Relaxed crystal structures

Sr2Pt2Ge (C2/c), relaxed in r2SCAN:
{"group": "C2/c", "cell": {"a": 9.858, "b": 5.913, "c": 8.208, "beta": 101.79}, "sites": [["Sr", "8f", 0.1524, 0.1281, 0.1519], ["Pt", "8f", 0.126, 0.3701, 0.5013], ["Ge", "4e", 0, 0.6046, 0.25]]}

SrRhGe2 (Cmcm), relaxed in r2SCAN:
{"group": "Cmcm", "cell": {"a": 4.534, "b": 17.499, "c": 4.26}, "sites": [["Sr", "4c", 0, 0.1056, 0.25], ["Rh", "4c", 0, 0.3181, 0.25], ["Ge", "4c", 0, 0.4578, 0.25], ["Ge", "4c", 0, 0.7524, 0.25]]}

SrZnGe2 (Cmcm), relaxed in r2SCAN:
{"group": "Cmcm", "cell": {"a": 4.663, "b": 17.783, "c": 4.262}, "sites": [["Sr", "4c", 0, 0.1034, 0.25], ["Zn", "4c", 0, 0.3241, 0.25], ["Ge", "4c", 0, 0.4623, 0.25], ["Ge", "4c", 0, 0.7524, 0.25]]}

SrRhGe2 (Cmcm), relaxed in r2SCAN:
{"group": "Cmcm", "cell": {"a": 4.095, "b": 11.619, "c": 7.069}, "sites": [["Sr", "4c", 0, 0.4414, 0.25], ["Rh", "4c", 0, 0.7141, 0.25], ["Ge", "8f", 0, 0.1672, 0.0527]]}
